Relaxed surfaces of OF2Eu2 (P-3m1)

Miller indices refer to the conventional cell with roughly a = 3.9 Å, c = 6.2 Å. A slab's termination, or an adsorbate's site, needn't be the most stable one. Unless it was free, the lattice is the bulk crystal's, which may come from another functional.

A (0001) slab (4 Eu, 4 F and 2 O atoms, net moment 28 μB), relaxed in r2SCAN:
10
Lattice="3.8374 0 0 -1.9187 3.3233 0 0 0 26.5738" pbc="T T F"
F 1.919 1.108 7.731
Eu 0 2.216 8.721
O 0 0 10.127
Eu 1.919 1.108 11.505
F 0 2.216 12.504
F 1.919 1.108 14.07
Eu 0 2.216 15.069
O 0 0 16.446
Eu 1.919 1.108 17.853
F 0 2.216 18.843

A (10-11) slab (8 Eu, 8 F and 4 O atoms, net moment 56 μB), relaxed in r2SCAN:
20
Lattice="3.8374 0 0 1.9187 7.1578 0 0 0 25.9981" pbc="T T F"
F 1.919 1.558 7.673
Eu 3.837 0.2 8.276
Eu 1.919 3.888 8.83
O 3.837 5.582 8.833
F 3.837 2.479 9.417
F 3.837 0.087 10.664
Eu 3.837 5.821 11.207
O 1.919 4.064 11.481
Eu 3.837 2.351 11.823
F 1.919 0.96 12.361
F 3.837 5.64 13.637
Eu 1.919 4.25 14.175
O 3.837 2.537 14.517
Eu 1.919 0.78 14.791
F 1.919 6.514 15.334
F 1.919 4.122 16.582
O 1.919 1.019 17.165
Eu 3.837 2.713 17.168
Eu 1.919 6.401 17.722
F 3.837 5.042 18.326

A (01-11) slab (8 Eu, 8 F and 4 O atoms, net moment 56 μB), relaxed in r2SCAN:
20
Lattice="3.8374 0 0 -1.9187 7.1578 0 0 0 26.9255" pbc="T T F"
Eu 1.919 5.495 7.919
F 1.919 3.025 8.825
F 0 4.843 9.079
O 1.919 7.153 9.52
Eu 0 2.333 10.028
Eu 0 6.54 10.837
F 0 4.094 11.754
O 1.919 1.53 12.094
F 1.919 6.042 12.224
Eu 1.919 3.759 13.256
Eu 0 0.87 13.669
F 1.919 5.745 14.702
O 0 3.099 14.832
F 1.919 0.535 15.171
Eu 0 5.247 16.089
Eu 1.919 2.296 16.898
O 1.919 4.633 17.405
F 0 6.943 17.846
F 0 1.604 18.1
Eu 1.919 6.292 19.006

A (10-12) slab (10 Eu, 10 F and 5 O atoms, net moment 70 μB), relaxed in r2SCAN:
25
Lattice="3.8374 0 0 0 9.1852 0 0 0 25.1151" pbc="T T F"
F 0 1.345 7.644
Eu 1.919 2.797 7.779
F 0 7.577 8.115
O 0 4.375 8.292
Eu 1.919 6.142 8.278
Eu 0 0.239 9.766
F 1.919 7.971 10.084
O 1.919 2.018 10.166
F 1.919 5.294 10.517
Eu 0 3.775 10.578
F 0 5.567 12.363
Eu 1.919 7.069 12.361
O 0 8.751 12.558
Eu 1.919 1.248 12.754
F 0 2.75 12.752
Eu 0 4.542 14.537
F 1.919 3.023 14.598
O 1.919 6.299 14.949
F 1.919 0.346 15.031
Eu 0 8.078 15.349
Eu 1.919 2.176 16.838
O 0 3.942 16.823
F 0 0.74 17
Eu 1.919 5.52 17.336
F 0 6.972 17.471

A (01-12) slab (10 Eu, 10 F and 5 O atoms, net moment 70 μB), relaxed in r2SCAN:
25
Lattice="3.8374 0 0 0 9.1852 0 0 0 26.5605" pbc="T T F"
F 1.919 3.089 7.93
Eu 0 7.175 8.165
Eu 0 2.468 9.018
O 0 0.055 9.16
F 1.919 6.825 9.561
F 0 4.82 9.881
Eu 1.919 9.1 10.594
O 1.919 2.411 11.109
Eu 1.919 4.941 11.365
F 0 9.141 12.066
F 1.919 7.191 12.272
Eu 0 2.304 12.771
O 0 4.81 13.28
Eu 0 7.315 13.79
F 1.919 2.428 14.289
F 0 0.478 14.495
Eu 1.919 4.678 15.195
O 1.919 7.208 15.452
Eu 1.919 0.52 15.967
F 0 4.799 16.679
F 1.919 2.794 17
O 0 0.379 17.401
Eu 0 7.151 17.542
Eu 0 2.444 18.395
F 1.919 6.53 18.63

A (10-13) slab (12 Eu, 12 F and 6 O atoms, net moment 84 μB), relaxed in r2SCAN with the first 12 atoms held:
30
Lattice="3.8374 0 0 1.9187 11.8148 0 0 0 26.0272" pbc="T T F"
F 1.919 3.748 11.164
F 1.919 6.457 11.296
Eu 3.837 7.928 11.545
O 1.919 9.608 12.122
Eu 3.837 11.288 12.699
F 3.837 0.943 12.948
F 3.837 3.653 13.08
Eu 1.919 5.124 13.328
O 3.837 6.803 13.905
Eu 1.919 8.483 14.482
F 3.837 9.954 14.731
F 1.919 0.849 14.863
F 3.837 0.266 7.733
Eu 1.919 1.762 8.053
O 3.837 3.218 8.803
Eu 1.919 5.041 9.151
F 3.837 6.428 9.364
F 3.837 9.374 9.575
Eu 1.919 10.761 9.734
O 1.919 0.637 10.339
Eu 3.837 2.28 10.965
Eu 3.837 2.317 15.063
O 1.919 3.959 15.688
Eu 3.837 5.65 16.293
F 1.919 7.037 16.452
F 1.919 9.983 16.663
Eu 3.837 11.371 16.876
O 3.837 1.378 17.224
Eu 1.919 2.834 17.974
F 3.837 4.331 18.294
